Relaxed point defects in Sr2V2O7 (P-1)

Each is one defect in a periodic cell, named by the atoms that it adds and removes. Nearby atoms may have rearranged, and its site needn't be the most stable one. Unless it was free, the lattice is the bulk crystal's, which may come from another functional.

One interstitial O atom (O57Sr16V16), relaxed in r2SCAN with the lattice free:
89
Lattice="-6.9315 -7.1439 -0.0248 -7.1555 7.1429 0.0022 8.0714 -12.182 -12.7915" pbc="T T T"
O 0.502 -14.264 -12.459
O 0.414 -7.109 -12.44
O -1.15 -16.586 -12.252
O -1.247 -9.429 -12.251
O -3.882 -12.217 -12.14
O 3.151 -12.225 -12.103
V -4.948 -10.973 -11.673
V 2.096 -10.96 -11.653
V -0.573 -15.266 -11.408
V -0.673 -8.109 -11.4
Sr -1.676 -11.565 -11.057
Sr 5.367 -11.572 -11.008
Sr 2.678 -14.419 -10.851
O 0.813 -11.577 -10.776
O -1.938 -7.18 -10.765
Sr 2.561 -7.233 -10.793
O -1.825 -14.335 -10.74
O 2.971 -9.955 -10.652
O -4.067 -9.943 -10.704
O 0.727 -4.466 -10.742
O 0.401 -15.731 -10.118
O 0.28 -8.567 -10.095
O -3.066 -12.505 -9.135
O -3.075 -5.431 -9.046
O -1.419 -10.436 -8.596
O -1.498 -3.291 -8.568
O -4.225 -8.092 -8.466
Sr -5.785 -10.458 -8.435
Sr 1.249 -10.468 -8.411
O 2.806 -8.042 -8.418
O -6.018 -5.998 -8.361
O 0.932 -6.027 -8.263
Sr -8.705 -7.869 -8.181
Sr -1.627 -7.79 -8.164
V -2.46 -11.58 -7.883
V -2.529 -4.43 -7.819
V -5.306 -7.217 -7.495
V 1.694 -7.237 -7.421
O -3.717 -10.872 -7.037
O 0.541 -8.411 -7.007
O -6.504 -8.318 -7.012
O -3.818 -3.705 -7.033
O -8.665 -5.591 -6.847
O -1.606 -5.509 -6.72
O -4.383 -6.612 -6.047
O 2.635 -6.621 -5.982
O -6.539 -3.924 -5.856
O 0.463 -3.784 -5.857
O -2.2 -8.486 -5.782
O -2.307 -1.31 -5.746
V -7.735 -5.031 -5.394
V -0.649 -4.882 -5.273
V -3.449 -7.727 -4.973
O -0.04 -6.609 -4.932
V -3.586 -0.608 -4.926
Sr -4.355 -4.369 -4.642
Sr 2.709 -4.311 -4.594
O -6.999 -6.249 -4.549
O -8.794 -4.158 -4.391
O -1.781 -4.046 -4.363
Sr -7.291 -1.914 -4.402
Sr -0.209 -1.647 -4.382
O -4.498 -8.854 -4.235
O -4.614 -1.768 -4.213
O 0.394 -5.651 -3.921
O -2.872 -6.748 -3.743
O -3.01 0.353 -3.681
O -6.29 -3.674 -2.739
O -6.37 3.715 -2.612
O -9.02 -2.269 -2.133
O -1.936 -2.217 -2.121
O -6.853 -0.668 -2.084
O -6.754 -7.659 -2.041
O -4.058 -5.008 -2.033
Sr -8.581 -4.943 -1.968
O -4.176 2.218 -2.046
Sr -8.674 2.267 -1.92
Sr -11.387 -0.616 -1.788
Sr -4.372 -0.594 -1.762
V -5.334 -4.082 -1.415
V -5.418 3.145 -1.354
V -8.128 -1.237 -1.17
V -1.074 -1.191 -1.131
O -9.164 0.045 -0.724
O -2.156 0.039 -0.66
O -4.779 -2.745 -0.584
O -4.815 4.418 -0.46
O -6.429 -5.061 -0.366
O -6.51 2.099 -0.357

One interstitial H atom (HO56Sr16V16, net moment 1 μB), relaxed in r2SCAN with the lattice free:
89
Lattice="-6.9378 -7.0923 -0.0118 -7.1629 7.0917 0.0099 8.0983 -12.0899 -12.8283" pbc="T T T"
H 4.812 -8.863 -12.779
O -1.297 -16.382 -12.49
O 0.574 -14.159 -12.516
O 0.468 -7.079 -12.481
O -1.22 -9.365 -12.286
O -3.893 -12.161 -12.183
O 3.185 -12.144 -12.147
V -4.936 -10.899 -11.712
V 2.11 -10.901 -11.696
V -0.642 -8.051 -11.437
V -0.533 -15.063 -11.327
Sr -1.67 -11.491 -11.088
Sr 5.391 -11.449 -11.086
Sr 2.721 -14.341 -10.908
O 0.852 -11.508 -10.779
O -4.019 -9.885 -10.76
O 3.002 -9.849 -10.758
Sr 2.562 -7.172 -10.804
O -1.9 -7.105 -10.81
O 0.736 -4.421 -10.787
O -1.83 -14.158 -10.707
O -6.662 -8.556 -10.124
O 0.299 -8.508 -10.119
O -3.089 -12.39 -9.126
O -3.102 -5.353 -9.124
O -1.4 -10.34 -8.62
O -1.497 -3.25 -8.608
O -4.217 -8.003 -8.474
Sr -5.779 -10.389 -8.427
Sr 1.251 -10.389 -8.419
O 2.813 -8.021 -8.443
O 0.996 -5.951 -8.325
O -6.043 -5.928 -8.317
Sr -1.633 -7.763 -8.211
Sr -8.705 -7.795 -8.146
V -2.452 -11.468 -7.89
V -2.533 -4.396 -7.88
V -5.308 -7.157 -7.489
V 1.729 -7.162 -7.462
O -3.804 -3.684 -7.059
O -3.694 -10.741 -7.039
O -6.495 -8.273 -7.01
O 0.541 -8.274 -6.993
O -8.666 -5.525 -6.845
O -1.596 -5.519 -6.815
O -4.395 -6.562 -6.029
O 2.661 -6.564 -6.017
O -6.53 -3.833 -5.852
O -2.178 -8.392 -5.799
O 0.512 -3.816 -5.826
O -2.296 -1.323 -5.759
V -7.734 -4.935 -5.397
V -0.678 -4.932 -5.357
V -3.449 -7.688 -4.976
V -3.566 -0.6 -4.946
Sr -4.35 -4.318 -4.642
Sr 2.697 -4.305 -4.646
O -7.033 -6.157 -4.523
O 0.059 -6.151 -4.512
O -8.817 -4.071 -4.421
O -1.759 -4.082 -4.365
Sr -7.263 -1.713 -4.405
Sr -0.194 -1.702 -4.417
O -4.483 -8.836 -4.248
O -4.603 -1.742 -4.224
O -2.872 -6.733 -3.731
O -2.982 0.356 -3.706
O -6.267 -3.609 -2.743
O -6.379 3.555 -2.685
O -6.724 -7.67 -2.063
Sr -8.533 -4.942 -2.07
O -8.997 -2.273 -2.132
O -1.928 -2.242 -2.121
O -6.837 -0.602 -2.067
O -4.212 2.072 -2.054
O -4.086 -5.022 -2.039
Sr -8.711 2.161 -1.965
Sr -11.355 -0.679 -1.772
Sr -4.344 -0.634 -1.768
V -5.339 -4.068 -1.416
V -5.456 3.009 -1.399
V -8.097 -1.246 -1.155
V -1.047 -1.216 -1.149
O -9.183 0.008 -0.681
O -2.114 0.03 -0.685
O -4.737 -2.76 -0.574
O -4.778 4.25 -0.479
O -6.459 -5.03 -0.37
O -6.559 2.021 -0.381

One interstitial N atom (NO56Sr16V16, net moment 1 μB), relaxed in r2SCAN with the lattice free:
89
Lattice="-6.9373 -7.1619 -0.0276 -7.1533 7.1527 0.0226 8.0824 -12.2215 -12.826" pbc="T T T"
O 0.532 -14.336 -12.507
O 0.391 -7.186 -12.462
O -1.291 -9.519 -12.37
O -1.113 -16.654 -12.274
O 3.201 -12.286 -12.188
O -3.893 -12.294 -12.123
V 2.12 -11.054 -11.719
V -4.913 -10.996 -11.679
V -0.563 -15.309 -11.455
V -0.699 -8.244 -11.47
Sr 5.423 -11.658 -11.077
Sr -1.66 -11.635 -11.074
Sr 2.577 -7.398 -10.954
Sr 2.685 -14.446 -10.917
O -1.841 -14.38 -10.844
O 0.866 -11.728 -10.835
O -1.951 -7.332 -10.776
O -4.013 -9.963 -10.725
O 2.984 -10.03 -10.729
O 0.743 -4.374 -10.731
O 0.26 -8.814 -10.22
O 0.396 -15.697 -10.126
O -3.023 -12.65 -9.111
O -3.087 -5.442 -9.132
N 0.624 -6.434 -8.821
O -1.405 -10.531 -8.638
O -1.498 -3.304 -8.606
Sr 1.244 -10.575 -8.463
O 2.808 -8.194 -8.498
O -4.276 -8.053 -8.456
Sr -5.768 -10.257 -8.442
O -6.058 -5.95 -8.291
Sr -8.722 -7.854 -8.195
Sr -1.709 -7.945 -8.231
O 1.112 -5.571 -7.957
V -2.452 -11.654 -7.891
V -2.518 -4.471 -7.891
V 1.686 -7.37 -7.564
V -5.326 -7.168 -7.448
O -3.703 -10.883 -7.094
O -3.803 -3.773 -7.077
O 0.543 -8.446 -6.981
O -6.525 -8.273 -6.985
O -8.669 -5.604 -6.788
O -1.569 -5.59 -6.834
O 2.649 -6.688 -6.104
O -4.389 -6.612 -6
O -2.198 -8.49 -5.81
O -6.552 -3.893 -5.826
O 0.479 -3.788 -5.815
O -2.31 -1.352 -5.784
V -0.669 -4.959 -5.38
V -7.749 -4.994 -5.339
V -3.45 -7.774 -4.962
V -3.595 -0.618 -4.993
Sr 2.659 -4.424 -4.679
Sr -4.353 -4.325 -4.66
O -7.036 -6.211 -4.471
O 0.103 -6.169 -4.547
O -1.789 -4.159 -4.388
O -8.833 -4.12 -4.372
Sr -7.269 -1.746 -4.405
Sr -0.226 -1.722 -4.404
O -4.497 -8.914 -4.255
O -4.634 -1.759 -4.248
O -3.04 0.372 -3.758
O -2.838 -6.854 -3.709
O -6.308 -3.621 -2.724
O -6.411 3.513 -2.716
O -1.947 -2.246 -2.154
O -6.724 -7.789 -2.063
O -4.081 -5.016 -2.104
O -8.996 -2.266 -2.13
O -6.856 -0.6 -2.064
O -4.187 2.129 -2.055
Sr -8.585 -4.941 -1.99
Sr -8.692 2.177 -1.996
Sr -11.39 -0.634 -1.768
Sr -4.337 -0.632 -1.812
V -5.333 -4.085 -1.436
V -5.451 3.055 -1.418
V -8.116 -1.237 -1.162
V -1.07 -1.241 -1.156
O -9.181 0.008 -0.689
O -2.122 0.027 -0.707
O -4.755 -2.764 -0.593
O -4.876 4.378 -0.568
O -6.403 -5.089 -0.382
O -6.531 2.054 -0.371

One interstitial Cl atom (ClO56Sr16V16, net moment 1 μB), relaxed in r2SCAN with the lattice free:
89
Lattice="-7.0005 -7.2069 -0.0334 -7.1312 7.1129 -0.0143 7.9917 -12.1549 -12.856" pbc="T T T"
O 0.4 -14.314 -12.564
O -1.43 -9.538 -12.596
O 0.287 -7.221 -12.566
O -1.262 -16.606 -12.313
O -4.054 -12.319 -12.175
O 3.138 -12.232 -12.22
V -4.989 -10.927 -11.806
V 2.026 -11.034 -11.739
V -0.816 -8.335 -11.622
V -0.707 -15.258 -11.495
Sr -1.766 -11.588 -11.138
Sr 5.332 -11.547 -11.1
Sr 2.511 -7.419 -11.079
Sr 2.555 -14.399 -10.976
O -1.998 -14.328 -10.916
O 0.803 -11.796 -10.889
O -6.325 -11.269 -10.892
O -4.02 -9.917 -10.898
O -2.097 -7.513 -10.864
O 2.882 -10.017 -10.719
O 0.165 -9.064 -10.477
O 0.22 -15.616 -10.136
Cl 0.074 -6.373 -9.514
O -3.152 -5.445 -9.192
O -3.05 -12.558 -9.146
O -1.604 -3.263 -8.668
O -1.461 -10.454 -8.614
O -4.445 -8.065 -8.556
Sr 1.139 -10.458 -8.487
Sr -5.922 -10.314 -8.476
O 2.678 -7.921 -8.528
Sr -8.843 -7.854 -8.275
O -6.14 -5.895 -8.262
Sr -1.948 -7.966 -8.205
V -2.609 -4.45 -7.957
V -2.513 -11.592 -7.902
O 1.199 -5.515 -7.748
V -5.442 -7.179 -7.495
V 1.695 -7.141 -7.404
O -3.913 -3.766 -7.151
O -3.788 -10.833 -7.118
O -6.655 -8.268 -7.042
O 0.46 -8.214 -7.026
O -1.667 -5.539 -6.869
O -8.75 -5.618 -6.83
O -4.416 -6.699 -6.069
O -4.446 0.374 -5.99
O -6.682 -3.815 -5.873
O -2.304 -1.482 -5.852
O -2.259 -8.566 -5.786
O 0.4 -3.708 -5.806
V -7.81 -4.997 -5.397
V -0.736 -4.919 -5.431
V -3.522 -7.831 -4.971
V -3.507 -0.762 -4.947
Sr -4.456 -4.414 -4.735
Sr 2.6 -4.335 -4.705
O -6.989 -6.198 -4.596
O 0.044 -6.136 -4.603
O -8.935 -4.245 -4.382
O -1.878 -4.185 -4.425
Sr -7.283 -1.717 -4.439
Sr -0.233 -1.656 -4.405
O -4.589 -8.954 -4.259
O -4.603 -1.851 -4.23
O -2.915 -6.9 -3.727
O -2.843 0.157 -3.726
O -6.367 -3.641 -2.801
O -6.422 3.445 -2.765
O -4.119 -5.015 -2.193
O -9.01 -2.314 -2.176
O -1.953 -2.253 -2.169
O -4.192 2.054 -2.154
O -6.794 -7.835 -2.077
O -6.89 -0.615 -2.093
Sr -8.698 2.088 -2.106
Sr -8.636 -4.987 -1.989
Sr -11.441 -0.7 -1.795
Sr -4.334 -0.646 -1.799
V -5.369 -4.086 -1.521
V -5.448 2.982 -1.48
V -8.144 -1.284 -1.196
V -1.079 -1.257 -1.164
O -4.814 -2.767 -0.658
O -9.227 -0.058 -0.729
O -2.123 0.012 -0.689
O -4.847 4.31 -0.656
O -6.414 -5.108 -0.474
O -6.495 1.995 -0.392

One interstitial C atom (CO56Sr16V16, net moment 2 μB), relaxed in r2SCAN with the lattice free:
89
Lattice="-7.0066 -7.1119 0.0916 -7.0947 6.9775 -0.0535 8.0173 -11.7788 -12.8606" pbc="T T T"
O 0.431 -6.825 -12.602
O 0.45 -13.862 -12.363
O -1.239 -9.155 -12.395
O 3.162 -11.91 -12.177
O -1.278 -16.104 -12.141
O -3.925 -11.937 -12.149
V -4.997 -10.668 -11.764
V 2.092 -10.681 -11.692
V -0.642 -7.833 -11.569
V -0.665 -14.811 -11.297
Sr -1.724 -11.221 -11.133
Sr 5.348 -11.157 -11.067
O -4.09 -9.572 -10.91
Sr 2.567 -6.958 -10.917
O -1.905 -6.917 -10.912
O 0.774 -4.16 -10.891
Sr 2.612 -14.001 -10.786
O 0.856 -11.358 -10.796
O 2.985 -9.671 -10.698
O -1.899 -13.837 -10.599
O 0.33 -8.264 -10.265
O 0.285 -15.33 -10.017
O -3.037 -5.248 -9.155
O -3.511 -11.703 -8.863
O -1.124 -10.226 -8.853
O -1.423 -3.182 -8.588
Sr 1.342 -10.223 -8.462
O -4.157 -7.932 -8.486
O 2.858 -7.712 -8.524
Sr -5.755 -10.294 -8.396
Sr -1.493 -7.518 -8.412
O 0.873 -5.789 -8.359
O -5.89 -5.811 -8.252
Sr -8.67 -7.746 -8.106
V -2.241 -11.117 -7.943
V -2.474 -4.323 -7.88
V 1.721 -6.954 -7.521
V -5.24 -7.11 -7.445
O 0.594 -8.132 -7.081
O -3.755 -3.624 -7.063
O -6.488 -8.204 -7.029
O -8.667 -5.488 -6.883
O -1.601 -5.504 -6.819
C -2.887 -9.721 -6.653
O -4.081 -9.835 -6.217
O -2.235 -8.682 -6.205
O 2.595 -6.38 -6.031
O -4.382 -6.643 -5.942
O -6.69 -3.743 -5.816
O 0.339 -3.709 -5.752
O -2.331 -1.28 -5.829
V -7.882 -4.885 -5.381
V -0.767 -4.905 -5.315
V -3.618 -0.584 -5.021
V -3.631 -7.976 -4.84
Sr -4.509 -4.362 -4.721
O -7.133 -6.098 -4.518
O 0.11 -6.051 -4.471
Sr 2.426 -4.361 -4.43
O -9.011 -4.085 -4.374
Sr -7.314 -1.669 -4.402
Sr -0.266 -1.565 -4.435
O -1.933 -4.184 -4.329
O -4.671 -1.728 -4.323
O -4.807 -8.762 -3.883
O -2.544 -7.218 -3.822
O -3.052 0.345 -3.748
O -6.318 -3.628 -2.748
O -6.442 3.398 -2.639
O -4.131 -5.109 -2.148
O -1.99 -2.182 -2.138
O -6.862 -7.606 -1.983
Sr -8.635 -4.959 -1.995
O -6.856 -0.704 -2.003
O -4.203 2.046 -2.001
Sr -8.679 2.094 -1.999
O -8.991 -2.409 -1.93
Sr -4.335 -0.7 -1.78
Sr -11.378 -0.741 -1.721
V -5.369 -4.14 -1.461
V -5.459 2.973 -1.34
V -1.087 -1.165 -1.167
V -8.103 -1.312 -1.056
O -9.179 -0.045 -0.673
O -2.152 0.069 -0.681
O -4.763 -2.846 -0.611
O -4.857 4.297 -0.523
O -6.478 -5.097 -0.398
O -6.525 1.971 -0.295
